Relaxed structures: Pnma NaMgF3(001) on P42/mnm MgF2(100)

1 cell of NaMgF3(001) on 3 of MgF2(100), with [100] along [01-1]; the film is strained by +4.0% and −2.6% in the plane and −0.4% along its normal. The learned potential PET-MAD placed the film on the substrate, for up to three pairs of terminations. DFT then relaxed up to 6 Å on each side of the interface, with the rest of the substrate held and the rest of the film rigid, and the same atoms of each slab alone.

The interface (90 F, 38 Mg and 14 Na atoms), relaxed in r2SCAN+rVV10:
142
Lattice="3.0267 4.5863 0 -6.0533 4.5863 0 0 0 50.4" pbc="T T F"
F -0.001 1.638 6.934
F -3.028 6.224 6.934
F -0.001 6.224 6.934
Mg -1.514 2.237 7.916
Mg -4.541 6.823 7.916
Mg -1.514 6.823 7.916
F -3.027 3.308 8.763
F 0 3.308 8.763
F -3.027 7.894 8.763
F -4.541 5.539 9.376
F -1.514 5.539 9.376
F 1.513 5.539 9.376
Mg -0.001 0.003 10.254
Mg -3.027 4.589 10.254
Mg -0.001 4.589 10.254
F -4.54 3.659 11.142
F -1.514 3.66 11.142
F 1.513 3.66 11.142
F 0 1.375 11.663
F -3.027 5.961 11.663
F 0 5.961 11.663
Mg -1.513 2.293 12.563
Mg 1.513 2.293 12.563
Mg -1.513 6.88 12.563
F -3.027 3.198 13.468
F 0 3.198 13.468
F -3.027 7.784 13.468
F -4.54 5.491 13.952
F -1.513 5.491 13.952
F 1.513 5.491 13.952
Mg 0 0 14.857
Mg -3.027 4.586 14.857
Mg 0 4.586 14.857
F -4.54 3.682 15.761
F -1.513 3.682 15.761
F 1.513 3.682 15.761
F 0 1.388 16.245
F -3.027 5.975 16.245
F 0 5.975 16.245
Mg -1.513 2.293 17.15
Mg 1.513 2.293 17.15
Mg -1.513 6.88 17.15
F -3.027 3.198 18.055
F 0 3.198 18.055
F -3.027 7.784 18.055
F -4.54 5.491 18.538
F -1.513 5.491 18.538
F 1.513 5.491 18.538
Mg 0 0 19.443
Mg -3.027 4.586 19.443
Mg 0 4.586 19.443
F -4.544 3.657 20.329
F -1.511 3.672 20.348
F 1.515 3.669 20.34
F -0.011 1.37 20.867
F -3.019 5.946 20.873
F 0.005 5.957 20.86
Mg 1.522 2.308 21.741
Mg -1.532 2.309 21.771
Mg -1.503 6.871 21.754
F 0.007 3.211 22.629
F -3.07 3.288 22.601
F -2.994 7.823 22.628
F -1.428 5.518 23.232
F -4.55 5.555 23.166
F 1.469 5.57 23.231
Mg -0.004 0.054 24.01
Mg -3.003 4.643 24.043
Mg 0.007 4.454 24.119
F -1.701 3.351 24.805
F 1.636 3.69 24.887
F -4.579 3.973 25.144
F -2.965 5.966 25.475
F 0.091 1.59 26.004
F -0.274 4.938 25.99
Na -1.277 6.796 26.627
Mg -1.163 3.135 26.687
Mg -4.28 5.304 26.692
Na 1.663 4.231 26.967
F -2.849 3.983 27.251
F -5.402 4.182 27.836
F -1.748 1.625 27.91
F -3.989 6.596 28.154
F -0.228 3.76 28.319
F -1.38 6.298 28.867
Na 0.13 1.689 29.315
Na -2.559 4.338 29.431
Mg 0.269 5.367 29.378
Mg -2.761 7.618 29.379
F 1.893 4.346 29.882
F -4.57 4.168 30.45
F -2.214 2.321 30.486
F -3.094 6.469 30.943
F -0.658 4.602 30.96
F 0.355 2.038 31.53
Mg -1.256 3.04 32.032
Mg -4.283 5.332 32.032
Na -1.076 6.72 31.957
Na 1.59 3.943 32.107
F -2.867 4.042 32.535
F -1.847 1.461 33.073
F -5.497 4.194 33.082
F -0.334 3.755 33.615
F -3.983 6.486 33.608
F -1.353 6.336 34.153
Na 0.075 1.651 34.581
Na -2.589 4.428 34.729
Mg 0.257 5.333 34.656
Mg -2.77 7.626 34.656
F 1.867 4.33 35.158
F -2.177 2.324 35.697
F -4.582 4.175 35.706
F -0.663 4.616 36.237
F -3.069 6.469 36.229
F 0.355 2.038 36.776
Na -1.076 6.72 37.203
Mg -1.256 3.04 37.279
Mg -4.283 5.332 37.279
Na 1.59 3.943 37.353
F -2.867 4.042 37.781
F -1.847 1.461 38.319
F -5.497 4.194 38.328
F -0.323 3.779 38.868
F -3.972 6.504 38.862
F -1.354 6.335 39.456
Na 0.09 1.706 39.86
Na -2.548 4.436 39.939
Mg 0.273 5.351 39.936
Mg -2.763 7.641 39.94
F 1.907 4.385 40.448
F -2.043 2.369 40.844
F -4.544 4.257 40.873
F -0.566 4.564 41.562
F -3.185 6.542 41.55
F 0.388 2.15 42.546
Mg -1.401 3.029 42.522
Mg -4.33 5.236 42.508
Na 1.625 4.241 42.707
Na -1.359 6.525 42.951
F -2.641 4.439 43.128
F -2.368 8.571 43.448
F 0.786 6.214 43.479

The strained slab of Pnma NaMgF3(001) alone (42 F, 14 Mg and 14 Na atoms), relaxed in r2SCAN+rVV10:
70
Lattice="3.0267 4.5863 0 -6.0533 4.5863 0 0 0 30.72" pbc="T T F"
F -0.266 4.46 6.544
F -3.162 6.69 6.569
F 0.139 1.654 6.878
Na 1.884 4.151 7.048
Na -1.099 6.429 7.296
Mg -1.105 3.055 7.486
F -2.893 3.938 7.49
Mg -4.232 5.439 7.498
F -1.932 1.52 8.455
F -5.384 4.143 8.462
F -4.021 6.417 9.139
F -0.465 3.713 9.171
F -1.388 6.286 9.556
Na 0.043 1.649 10.073
Na -2.6 4.378 10.147
Mg 0.246 5.32 10.075
Mg -2.772 7.619 10.066
F 1.874 4.341 10.558
F -2.188 2.311 11.142
F -4.584 4.167 11.146
F -0.653 4.625 11.701
F -3.068 6.487 11.685
F 0.357 2.041 12.233
Mg -1.254 3.043 12.735
Mg -4.281 5.335 12.735
Na -1.074 6.723 12.659
Na 1.592 3.946 12.81
F -2.865 4.045 13.238
F -1.845 1.464 13.776
F -5.495 4.197 13.784
F -0.333 3.758 14.318
F -3.981 6.489 14.31
F -1.351 6.339 14.856
Na 0.077 1.654 15.284
Na -2.587 4.431 15.432
Mg 0.259 5.336 15.358
Mg -2.768 7.628 15.359
F 1.869 4.333 15.861
F -2.175 2.326 16.4
F -4.58 4.178 16.409
F -0.661 4.619 16.94
F -3.067 6.472 16.932
F 0.357 2.041 17.479
Na -1.074 6.723 17.906
Mg -1.254 3.043 17.981
Mg -4.281 5.335 17.981
Na 1.592 3.946 18.056
F -2.865 4.045 18.484
F -1.845 1.464 19.022
F -5.495 4.197 19.03
F -0.321 3.781 19.571
F -3.97 6.506 19.565
F -1.352 6.338 20.159
Na 0.092 1.709 20.563
Na -2.546 4.439 20.642
Mg 0.275 5.354 20.639
Mg -2.761 7.644 20.643
F 1.908 4.388 21.151
F -2.041 2.372 21.547
F -4.542 4.26 21.575
F -0.564 4.566 22.265
F -3.183 6.545 22.253
F 0.39 2.153 23.249
Mg -1.399 3.032 23.225
Mg -4.328 5.239 23.21
Na 1.627 4.244 23.41
Na -1.357 6.528 23.654
F -2.639 4.441 23.831
F 0.788 6.217 24.182
F -2.366 8.574 24.151
